Relaxed structures: amorphous Zn69Ga19Sn12 oxide

A learned potential made each cell by melting and quenching, and DFT then relaxed it at 0 K.

A cell of the glass, with its volume free (Ga8O55Sn6Zn31), relaxed in r2SCAN+rVV10:
100
Lattice="10.641 0 0 0 10.641 0 0 0 10.641" pbc="T T T"
Zn 6.32 9.116 0.077
Ga 2.046 2.784 0.245
O 8.843 2.92 0.23
Zn 7.076 3.792 0.192
O 4.855 7.159 0.178
O 7.704 0.085 0.438
Ga 3.974 0.437 0.48
Zn 9.9 4.631 0.526
O 3.387 4.118 0.709
O 1.793 6.68 0.681
Zn 8.174 6.768 0.684
O 0.546 0.126 0.762
Zn 9.405 9.953 0.913
O 5.479 1.339 1.239
O 9.602 8.021 1.162
O 0.707 3.568 1.255
Zn 4.773 5.686 1.443
O 3.086 9.734 1.402
O 2.832 1.698 1.644
O 5.91 4.241 1.65
Zn 9.671 2.335 1.94
O 8.761 5.381 1.886
Zn 4.399 2.867 2.023
Zn 2.03 5.127 2
O 6.044 9.087 2.019
Zn 4.114 8.342 2.178
Sn 7.014 0.384 2.358
Sn 1.806 0.213 2.56
O 3.504 6.421 2.736
O 7.897 2.172 2.917
O 8.724 9.977 2.888
Zn 10.099 8.183 2.969
O 0.299 1.468 3.257
Zn 6.598 3.711 3.31
O 0.887 9.407 3.55
Zn 9.077 5.359 3.75
O 2.122 4.112 3.779
O 4.854 2.831 3.927
Zn 6.01 8.816 3.964
O 6.15 0.167 4.178
O 4.05 8.653 4.162
Ga 0.897 2.883 4.321
Zn 9.853 10.51 4.331
O 2.869 0.593 4.438
O 9.999 6.927 4.366
O 9.902 3.738 4.525
Ga 3.35 7.008 4.513
O 7.471 4.665 4.674
Zn 8.213 2.657 4.924
Zn 3.622 3.962 4.986
Sn 4.755 1.216 5.221
O 6.643 7.727 5.361
Zn 2.129 9.625 5.358
O 4.293 5.714 5.452
O 9.016 1.032 5.652
Zn 6.445 5.844 5.707
O 2.117 7.668 5.763
O 6.473 2.311 6.114
Sn 0.122 7.349 6.135
O 0.019 9.401 6.086
O 0.865 2.414 6.201
O 3.74 2.571 6.494
Zn 10.168 4.004 6.453
O 5.028 10.359 6.633
Ga 6.131 8.818 6.727
Zn 10.437 0.54 6.828
Zn 7.451 0.727 6.802
O 0.695 5.503 6.774
Zn 4.192 6.241 7.267
O 9.151 7.151 7.391
O 7.635 9.598 7.438
O 6.088 5.189 7.524
O 2.216 10.617 7.487
Sn 2.218 1.984 7.648
Ga 6.713 3.354 7.738
O 8.711 3.804 7.699
O 5.074 7.877 7.93
Zn 3.97 9.689 8.22
O 7.54 1.671 8.495
Zn 8.785 5.575 8.49
Ga 8.745 8.605 8.465
O 0.186 1.25 8.598
Zn 1.315 5.268 8.578
O 3.194 5.886 8.85
O 2.079 3.481 8.99
Zn 9.253 2.306 9.097
Zn 6.156 6.645 9.144
O 10.346 9.002 9.303
O 5.656 3.168 9.373
O 2.549 8.795 9.356
Zn 4.074 4.198 9.472
Sn 1.222 10.321 9.517
O 10.399 5.692 9.633
O 2.687 1.186 9.816
O 7.563 8.019 9.777
O 5.065 10.322 9.779
Zn 6.405 1.199 9.933
O 7.476 5.475 9.969
Ga 3.106 7.25 10.181
Zn 0.226 7.404 10.498

A cell of the glass, with its volume free (Ga8O52Sn5Zn30), relaxed in r2SCAN+rVV10:
95
Lattice="10.5775 0 0 0 10.5775 0 0 0 10.5775" pbc="T T T"
Zn 6.671 8.686 0.062
O 5.825 2.596 0.18
Zn 9.014 10.061 0.196
Zn 6.929 5.576 0.286
Sn 9.891 5.108 0.496
O 2.791 8.639 0.626
O 6.865 10.573 0.55
O 9.537 1.208 0.715
Zn 7.812 2.102 0.846
O 8.24 4.027 0.903
O 6.274 7.261 1.168
Zn 1.062 7.874 1.168
O 1.857 1.349 1.289
Ga 4.651 3.627 1.26
Sn 3.168 10.428 1.474
O 10.222 9.204 1.634
O 0.62 4.467 1.911
O 5.913 4.83 1.956
O 9.346 6.444 1.972
Zn 0.102 0.368 2.322
Zn 6.628 0.073 2.519
O 4.673 0.336 2.693
Zn 1.603 2.902 2.673
O 3.533 3.522 2.733
O 7.306 1.943 2.789
Zn 7.523 3.902 2.759
Ga 5.755 6.631 2.794
O 1.556 6.969 2.845
Zn 8.878 8.124 2.826
Zn 2.695 5.414 2.887
O 2.227 9.974 3.213
Sn 10.555 5.71 3.466
O 0.274 1.769 3.581
O 7.843 9.554 3.593
O 4.313 6.004 3.796
O 7.18 6.711 3.989
O 9.006 4.475 4.089
O 5.019 8.478 4.099
Zn 1.229 8.51 4.201
O 1.43 4.501 4.253
Zn 4.627 4.089 4.373
O 10.082 7.411 4.484
Sn 3.922 10.182 4.519
Zn 6.759 1.832 4.635
Zn 9.678 2.796 4.767
O 6.496 3.844 4.786
Zn 6.699 8.386 5.049
Ga 7.577 5.307 5.121
Zn 8.915 10.215 5.146
Zn 1.137 1.127 5.219
Ga 3.962 7.194 5.275
O 5.504 0.63 5.418
O 0.235 9.972 5.441
O 2.811 8.691 5.488
O 8.463 1.504 5.608
O 2.886 0.81 5.781
O 3.794 3.616 6.016
Ga 2.114 4.356 5.995
O 2.572 6.179 5.956
O 0.605 2.895 6.12
Zn 9.389 7.501 6.309
O 5.434 6.986 6.417
O 7.984 8.911 6.377
Zn 4.386 1.849 6.479
O 8.392 5.844 6.627
Zn 1.39 9.379 6.88
Zn 7.898 1.681 7.403
Zn 1.81 6.759 7.587
O 0.228 7.821 7.6
O 1.521 4.715 7.826
Sn 0.189 3.21 8.044
Zn 7.166 9.311 8.038
O 8.769 3.219 8.096
Zn 7.889 4.954 8.228
Ga 5.114 6.722 8.182
O 2.564 9.635 8.312
O 6.849 0.593 8.442
O 4.445 1.964 8.427
Zn 2.813 0.92 8.639
O 0.975 1.48 8.662
O 6.011 5.236 8.917
O 3.348 6.863 8.863
O 5.507 8.408 9.01
Zn 4.8 3.719 9.054
Zn 9.798 7.488 9.213
Ga 3.596 8.711 9.496
O 8.407 8.79 9.54
O 8.62 5.969 9.712
Ga 5.665 0.975 9.813
Zn 2.117 5.258 9.816
O 0.371 3.77 9.98
O 4.116 0.033 10.248
O 0.68 6.543 10.328
Zn 0.587 1.89 10.541
O 3.586 4.275 10.472

A cell of the glass, with its volume free (Ga8O55Sn6Zn31), relaxed in r2SCAN+rVV10:
100
Lattice="10.5333 0 0 0 10.5333 0 0 0 10.5333" pbc="T T T"
Zn 8.334 0.107 0.084
Sn 0.946 3.576 0.177
Sn 5.857 4.937 0.649
O 4.2 8.326 0.552
O 6.549 6.935 0.654
O 2.006 10.374 0.701
O 2.626 2.625 0.842
O 9.941 9.841 0.88
O 7.962 4.86 1.043
Ga 5.963 8.772 1.075
O 10.256 2.405 1.336
Zn 8.437 3.029 1.328
O 1.77 7.712 1.318
Zn 5.549 1.455 1.472
O 3.965 5.463 1.461
O 7.554 1.267 1.559
O 5.598 3.343 1.882
O 1.03 4.649 1.959
Zn 0.676 0.796 2.105
Sn 3.1 9.247 2.074
O 4.946 10.237 2.185
Zn 7.664 6.71 2.32
Zn 0.692 6.475 2.403
O 7.28 8.8 2.403
Zn 2.928 3.711 2.477
Zn 9.252 9.023 2.521
O 9.434 7.14 2.866
Zn 0.046 3.529 3.316
O 6.237 5.709 3.254
Zn 4.228 6.208 3.275
O 9.712 0.222 3.415
Ga 8.135 1.179 3.353
O 1.612 2.222 3.418
O 3.712 7.995 3.498
O 8.402 3.013 3.631
Zn 6.507 3.772 3.563
O 1.916 10.035 3.577
Zn 6.147 9.633 3.731
O 3.411 4.699 4.171
O 1.122 6.634 4.31
O 7.121 0.454 4.672
Zn 9.749 6.749 4.811
Zn 1.539 8.425 4.791
Sn 2.426 1.254 4.948
Zn 6.381 6.335 5.041
O 5.654 3.073 5.085
O 10.324 4.364 5.082
O 5.874 8.277 5.071
O 4.18 0.365 5.155
Zn 4.103 8.969 5.216
Zn 10.064 0.1 5.316
Zn 1.656 5.035 5.303
O 10.221 8.735 5.582
Zn 8.902 3.163 5.674
Zn 5.766 1.322 5.788
Ga 4.254 4.026 5.791
O 8.081 6.758 5.773
O 2.715 2.916 6.052
O 1.262 0.434 6.325
O 2.761 8.25 6.363
O 9.296 1.43 6.499
O 5.303 5.57 6.48
Zn 6.932 8.364 6.592
O 2.618 5.366 7.026
Zn 8.73 5.562 7.14
O 7.779 3.883 7.178
Zn 3.959 6.919 7.224
Ga 9.89 8.421 7.37
O 10.258 6.634 7.477
Zn 8.02 0.454 7.636
Zn 2.192 9.597 7.583
O 6.129 0.865 7.686
O 4.651 3.428 7.8
O 8.204 9.038 7.793
O 5.381 8.147 7.947
Zn 0.189 1.176 8.01
Zn 2.633 3.562 7.993
Ga 6.076 4.821 8.092
Zn 1.292 6.098 8.286
O 0.356 9.573 8.512
O 3.301 0.122 8.641
Ga 5.504 2.177 8.841
Zn 8.472 3.072 8.837
O 7.572 6.015 8.772
Zn 5.055 9.894 8.798
O 1.491 2.287 9.049
O 8.965 1.269 9.183
O 2.166 7.704 9.186
Zn 6.871 7.772 9.235
O 4.861 5.644 9.483
O 6.599 3.534 9.605
O 9.857 4.252 9.6
O 2.04 5.033 9.761
Ga 2.857 1.187 10.121
Ga 8.877 5.749 10.147
O 6.694 9.588 10.103
O 4.77 1.33 10.262
O 9.859 7.226 10.365
Sn 0.687 8.702 10.358
Sn 3.253 6.582 10.485

A cell of the glass, with its volume free (Ga8O53Sn5Zn31), relaxed in r2SCAN+rVV10:
97
Lattice="10.5997 0 0 0 10.5997 0 0 0 10.5997" pbc="T T T"
O 4.212 9.587 0.023
Zn 2.166 9.477 0.073
O 8.315 7.174 0.21
Zn 10.179 7.798 0.246
Sn 0.861 2.265 0.372
Ga 4.621 6.091 0.43
Ga 6.408 3.276 0.709
O 10.324 4.004 0.719
O 2.033 0.666 0.805
Zn 4.087 0.846 0.783
Zn 1.465 5.263 0.883
O 4.947 4.383 1.129
O 0.939 8.68 1.293
O 9.991 1.073 1.409
O 2.162 3.424 1.478
Zn 4.598 8.692 1.641
O 5.429 7.067 1.787
O 2.83 6.311 1.881
Zn 7.293 7.231 1.855
O 7.183 2.657 2.247
Zn 9.551 4.847 2.332
Zn 0.569 10.428 2.36
O 4.471 1.164 2.657
O 0.089 6.498 2.731
O 3.152 9.177 2.742
Zn 8.912 1.962 2.791
O 8.085 8.743 2.816
Sn 1.722 7.718 2.928
O 8.155 5.956 3.136
Zn 5.541 2.681 3.284
Zn 1.652 3.03 3.336
O 10.256 3.378 3.449
Zn 3.714 5.425 3.372
Ga 3.287 0.184 3.649
Ga 9.358 7.543 3.564
O 1.63 1.071 3.769
O 0.306 9.029 3.795
O 5.199 4.478 4.151
O 8.712 0.773 4.351
Zn 6.668 5.729 4.416
Zn 7.093 8.995 4.479
O 2.679 4.092 4.607
O 2.637 6.943 4.553
O 5.755 7.641 4.788
Zn 9.825 9.912 5.117
O 5.511 2.025 5.188
Ga 9.811 3.777 5.216
O 7.997 3.503 5.328
O 8.894 8.069 5.311
O 3.49 10.051 5.318
Zn 3.922 8.141 5.408
Sn 7.437 1.606 5.633
Zn 1.675 5.538 5.574
O 10.326 5.504 5.627
Zn 1.593 1.378 5.713
Ga 4.278 3.562 5.708
O 6.703 10.285 6.008
Zn 4.771 0.478 6.245
O 0.133 2.558 6.197
O 7.335 5.919 6.241
O 3.213 2.175 6.487
Sn 9.14 6.693 6.835
Zn 6.239 7.446 6.772
O 9.694 10.341 7.004
Zn 7.187 4.144 7.197
O 5.193 4.243 7.175
O 2.543 5.602 7.273
O 4.45 7.806 7.344
O 0.251 7.616 7.496
Zn 7.883 9.933 7.549
O 7.458 2.066 7.596
O 1.446 0.433 7.664
Zn 10.191 1.568 7.681
O 7.809 7.988 7.896
Zn 4.438 5.768 8.064
Ga 0.459 9.435 8.106
O 4.483 0.443 8.206
Ga 2.902 1.493 8.182
O 8.833 5.185 8.215
Sn 1.726 6.661 8.673
Zn 4.209 9.113 8.705
Zn 6.172 1.349 8.899
O 2.16 8.64 8.914
O 10.021 2.049 9.491
O 2.304 2.653 9.462
Zn 7.45 5.861 9.547
O 5.658 6.509 9.514
O 7.419 10.481 9.475
Zn 9.371 3.979 9.633
O 10.024 9.436 9.674
Zn 7.756 8.636 9.78
O 3.167 5.619 9.889
O 7.468 3.971 10.054
O 0.477 6.251 10.108
Zn 9.104 0.46 10.327
O 5.219 2.097 10.409
Zn 3.612 3.545 10.562

A cell of the glass, with its volume free (Ga10O56Sn5Zn31), relaxed in r2SCAN+rVV10:
102
Lattice="10.8421 0 0 0 10.8421 0 0 0 10.8421" pbc="T T T"
Ga 8.071 7.838 0.015
O 9.132 6.222 0.183
Zn 5.754 0.54 0.304
O 6.556 9.592 0.44
O 3.277 5.265 0.488
O 10.193 3.941 0.972
O 3.629 8.409 0.99
O 0.988 7.069 1.094
Zn 3.006 10.245 1.105
Ga 4.699 4.247 1.237
O 6.749 4.274 1.373
Zn 0.164 8.829 1.512
Zn 10.451 5.752 1.723
O 1.167 10.455 1.711
O 9.036 1.416 1.776
Sn 2.919 6.713 1.837
O 7.613 7.631 1.957
O 6.26 1.232 2.124
Ga 6.68 6.017 2.212
Zn 6.506 9.292 2.279
Zn 7.534 2.716 2.402
O 4.836 5.914 2.365
Zn 10.373 2.756 2.46
O 4.119 3.077 2.623
Zn 9.193 10.729 2.785
O 3.5 0.17 2.965
O 1.985 5.091 3.093
O 9.905 9.049 3.131
Ga 1.66 0.486 3.244
Ga 4.835 1.448 3.228
O 1.185 2.262 3.274
Ga 2.59 3.446 3.559
O 10.318 6.141 3.629
Zn 8.795 7.491 3.638
O 2.371 7.578 3.557
O 8.923 3.213 3.817
O 7.481 5.91 3.922
O 6.237 9.417 4.081
O 8.873 0.153 4.725
Sn 1.323 6.17 4.692
Zn 9.197 4.929 4.754
Zn 2.345 9.012 4.76
O 1.215 10.586 4.888
O 5.112 1.275 5.013
Zn 10.342 9.445 5.133
Zn 9.148 1.974 5.298
Ga 7.563 9.822 5.303
Zn 4.865 10.24 5.271
O 2.87 3.233 5.37
Zn 6.524 6.129 5.509
O 0.813 7.874 5.639
O 8.616 8.323 5.551
O 0.334 4.869 5.926
O 3.076 6.002 6.022
O 5.787 4.386 6.061
O 3.701 9.039 6.096
Zn 1.229 3.211 6.441
Zn 6.109 1.543 6.626
O 10.692 1.937 6.551
O 8.559 5.509 6.573
O 6.504 10.411 6.7
O 7.9 2.257 6.829
Sn 3.976 4.188 6.781
Zn 1.005 0.406 6.858
O 6.012 7.192 7.028
Zn 7.439 4.078 7.133
Sn 3.937 7.433 7.269
Zn 8.581 7.376 7.264
O 10.673 9.748 7.322
Ga 0.722 8.142 7.454
Zn 10.389 5.129 7.767
O 4.916 2.438 7.971
O 2.484 0.569 8.063
Zn 9.385 1.965 8.087
O 2.496 3.556 8.053
Zn 6.445 9.145 8.1
O 10.308 7.058 8.203
O 4.239 5.657 8.362
O 2.29 8.061 8.371
O 4.739 8.686 8.819
Zn 6.108 6.144 8.852
O 8.023 8.449 8.856
Zn 3.211 9.856 8.854
O 9.705 3.683 9.032
Zn 9.589 9.695 9.036
O 7.009 4.408 9.057
O 9.804 0.686 9.374
Sn 3.113 1.997 9.357
Ga 6.022 2.91 9.435
Zn 2.74 5.228 9.507
O 0.868 5.29 9.513
O 7.017 1.542 10.054
Ga 0.333 3.654 10.241
Zn 10.804 6.956 10.159
O 3.878 0.315 10.41
O 1.59 2.405 10.528
O 4.55 3.091 10.532
Zn 8.408 4.56 10.472
O 6.435 6.836 10.575
Zn 5.145 8.248 10.727
Zn 8.749 1.116 10.8
O 9.784 8.774 10.793
